Relaxed point defects in Zr3W2C4 (P-3m1)

Each is one defect in a periodic cell, named by the atoms that it adds and removes. Nearby atoms may have rearranged, and its site needn't be the most stable one. Unless it was free, the lattice is the bulk crystal's, which may come from another functional.

Cu in place of one Zr atom (C36CuW18Zr26), relaxed in r2SCAN:
81
Lattice="-9.6463 0 0 4.8232 -8.354 0 14.4695 -8.354 12.8336" pbc="T T T"
Zr -1.612 -8.352 0.011
Zr 1.612 -8.352 0.011
Zr 0 -5.571 0.01
Zr -4.823 -2.79 0.011
Zr -1.609 -2.784 0.01
Zr 1.609 -2.784 0.01
C -3.183 -7.445 1.357
C 0 -7.418 1.417
C 3.183 -7.445 1.357
C -4.823 -4.603 1.357
C -1.618 -4.647 1.397
C 1.618 -4.647 1.397
C -6.437 -1.86 1.417
C -3.209 -1.86 1.417
C 0 -1.844 1.397
Cu 4.823 -6.498 2.119
Zr 3.229 -9.24 2.743
Zr 6.417 -9.24 2.743
Zr -1.651 -6.507 2.743
Zr 1.651 -6.507 2.743
Zr -3.245 -3.746 2.743
Zr 3.245 -3.746 2.743
Zr 0 -9.282 2.755
Zr 0 -3.713 2.754
C -1.621 -8.346 4.22
C 1.621 -8.346 4.22
C 0 -5.572 4.228
C -4.823 -2.8 4.22
C -1.61 -2.783 4.228
C 1.61 -2.783 4.228
C 4.823 -8.371 4.316
C 3.2 -5.561 4.316
C 6.446 -5.561 4.316
W 1.607 -10.21 5.307
W 4.823 -10.24 5.321
W 8.039 -10.21 5.307
W 0 -7.426 5.307
W 3.266 -7.396 5.308
W 6.38 -7.396 5.308
W 4.823 -4.7 5.308
W -1.582 -4.626 5.321
W 1.582 -4.626 5.321
W 4.823 -12.067 7.522
W 8.03 -12.065 7.538
W 11.262 -12.065 7.538
W 3.218 -9.29 7.538
W 6.428 -9.29 7.538
W 9.646 -9.282 7.527
W 1.602 -6.491 7.538
W 4.823 -6.498 7.522
W 8.044 -6.491 7.538
C 8.034 -13.921 8.621
C 11.259 -13.921 8.621
C 14.47 -13.931 8.631
C 6.438 -11.135 8.631
C 9.646 -11.138 8.622
C 12.855 -11.135 8.631
C 4.823 -8.359 8.621
C 8.039 -8.354 8.622
C 11.253 -8.354 8.622
Zr 6.427 -12.993 10.094
Zr 9.646 -12.993 10.089
Zr 12.866 -12.993 10.094
Zr 4.823 -10.215 10.094
Zr 8.038 -10.211 10.093
Zr 11.255 -10.211 10.093
Zr 3.213 -7.427 10.089
Zr 6.433 -7.427 10.089
Zr 9.646 -7.425 10.093
C 9.646 -14.852 11.439
C 12.866 -14.85 11.443
C 16.073 -14.85 11.443
C 8.036 -12.064 11.443
C 11.257 -12.064 11.443
C 6.432 -9.286 11.443
C 12.861 -9.286 11.443
C 14.47 -12.067 11.456
C 9.646 -9.282 11.452
Zr 11.257 -13.921 12.83
Zr 17.682 -13.921 12.83
Zr 14.47 -8.358 12.83

Cu in place of one W atom (C36CuW17Zr27), relaxed in r2SCAN:
81
Lattice="-9.6463 0 0 4.8232 -8.354 0 14.4695 -8.354 12.8336" pbc="T T T"
Zr 0 -5.58 0.015
Zr -8.029 -2.779 0.015
Zr -1.617 -2.779 0.015
C -3.219 -7.424 1.392
C 0 -7.417 1.379
C 3.219 -7.424 1.392
C -4.823 -4.645 1.392
C -1.608 -4.641 1.392
C 1.608 -4.641 1.392
C -6.438 -1.861 1.379
C -3.208 -1.861 1.379
C 0 -1.856 1.392
Zr 3.216 -9.28 2.738
Zr 6.431 -9.28 2.738
Zr -1.61 -6.499 2.738
Zr 1.61 -6.499 2.738
Zr -3.217 -3.714 2.738
Zr 3.217 -3.714 2.738
Zr 0 -9.282 2.772
Zr 4.823 -6.498 2.78
Zr 0 -3.713 2.756
C -1.614 -8.35 4.18
C 1.614 -8.35 4.18
C 4.823 -8.344 4.246
C -3.224 -5.574 4.246
C 0 -5.564 4.219
C 3.224 -5.574 4.246
C -4.823 -2.792 4.18
C -1.603 -2.787 4.219
C 1.603 -2.787 4.219
W 1.617 -10.215 5.286
W 4.823 -10.178 5.315
W 8.03 -10.215 5.286
W 3.108 -7.488 5.291
W 6.538 -7.488 5.291
W 0 -7.416 5.286
W -1.636 -4.657 5.315
W 1.636 -4.657 5.315
W 4.823 -4.517 5.291
W 8.016 -12.079 7.543
W 11.277 -12.079 7.543
W 3.237 -9.296 7.543
W 6.409 -9.296 7.543
W 9.646 -9.282 7.518
W 1.607 -6.472 7.543
W 8.04 -6.472 7.543
W 4.823 -12.067 7.558
Cu 4.823 -6.498 7.589
C 7.981 -13.89 8.598
C 11.312 -13.89 8.598
C 14.47 -13.917 8.629
C 6.425 -11.142 8.629
C 9.646 -11.144 8.609
C 12.867 -11.142 8.629
C 4.823 -8.421 8.598
C 8.034 -8.351 8.609
C 11.259 -8.351 8.609
Zr 6.424 -12.991 10.123
Zr 9.646 -13.001 10.055
Zr 12.869 -12.991 10.123
Zr 4.823 -10.218 10.123
Zr 8.04 -10.21 10.082
Zr 11.253 -10.21 10.082
Zr 3.221 -7.423 10.055
Zr 6.425 -7.423 10.055
Zr 9.646 -7.427 10.082
C 9.646 -14.852 11.418
C 12.856 -14.853 11.441
C 16.083 -14.853 11.441
C 8.043 -12.071 11.441
C 11.25 -12.071 11.441
C 14.47 -12.067 11.444
C 6.429 -9.276 11.441
C 9.646 -9.282 11.443
C 12.864 -9.276 11.441
Zr 8.043 -13.926 12.826
Zr 11.25 -13.926 12.826
Zr 9.646 -11.138 12.831
Zr 8.039 -8.354 12.831
Zr 11.253 -8.354 12.831
Zr 4.823 -8.349 12.826

Cu in place of one C atom (C35CuW18Zr27), relaxed in r2SCAN:
81
Lattice="-9.6463 0 0 4.8232 -8.354 0 14.4695 -8.354 12.8336" pbc="T T T"
C -3.221 -7.429 1.386
C 0 -7.428 1.372
C 3.221 -7.429 1.386
C -4.823 -4.654 1.392
C -1.61 -4.64 1.372
C 1.61 -4.64 1.372
C -6.442 -1.85 1.392
C -3.204 -1.85 1.392
C 0 -1.85 1.386
Zr 3.164 -9.312 2.68
Zr 6.483 -9.312 2.68
Zr -1.606 -6.496 2.71
Zr 1.606 -6.496 2.71
Zr 4.823 -6.438 2.68
Zr 0 -3.715 2.71
Zr 0 -9.275 2.752
Zr -3.209 -3.717 2.752
Zr 3.209 -3.717 2.752
C -1.589 -8.354 4.194
C 1.589 -8.354 4.194
C -3.206 -5.553 4.194
C 0 -5.569 4.169
C 3.206 -5.553 4.194
C -4.823 -2.785 4.232
C -1.617 -2.8 4.194
C 1.617 -2.8 4.194
Cu 4.823 -8.354 4.557
W 1.623 -10.201 5.298
W 8.023 -10.201 5.298
W 0 -7.389 5.302
W -1.576 -4.659 5.302
W 1.576 -4.659 5.302
W 4.823 -4.659 5.298
W 4.823 -10.559 5.398
W 2.913 -7.251 5.398
W 6.733 -7.251 5.398
W 8.035 -12.069 7.533
W 11.258 -12.069 7.533
W 3.22 -9.28 7.53
W 6.427 -9.28 7.53
W 9.646 -9.278 7.533
W 4.823 -6.502 7.53
W 4.823 -12.095 7.557
W 1.583 -6.483 7.557
W 8.063 -6.483 7.557
C 8.046 -13.916 8.624
C 11.246 -13.916 8.624
C 14.47 -13.923 8.648
C 6.441 -11.136 8.624
C 9.646 -11.139 8.606
C 12.851 -11.136 8.624
C 4.823 -8.354 8.611
C 8.041 -8.365 8.624
C 11.251 -8.365 8.624
Zr 6.437 -12.992 10.1
Zr 9.646 -12.996 10.079
Zr 12.856 -12.992 10.1
Zr 4.823 -10.209 10.075
Zr 8.038 -10.21 10.079
Zr 11.255 -10.21 10.079
Zr 3.217 -7.427 10.075
Zr 6.429 -7.427 10.075
Zr 9.646 -7.433 10.1
C 9.646 -14.854 11.434
C 12.857 -14.854 11.445
C 16.082 -14.854 11.445
C 8.042 -12.065 11.446
C 11.25 -12.065 11.446
C 14.47 -12.062 11.445
C 6.429 -9.281 11.434
C 9.646 -9.287 11.446
C 12.864 -9.281 11.434
Zr 8.035 -13.92 12.807
Zr 11.258 -13.92 12.807
Zr 14.47 -13.923 12.83
Zr 6.432 -11.144 12.807
Zr 9.646 -11.139 12.812
Zr 12.861 -11.144 12.807
Zr 4.823 -8.354 12.818
Zr 8.044 -8.352 12.807
Zr 11.249 -8.352 12.807
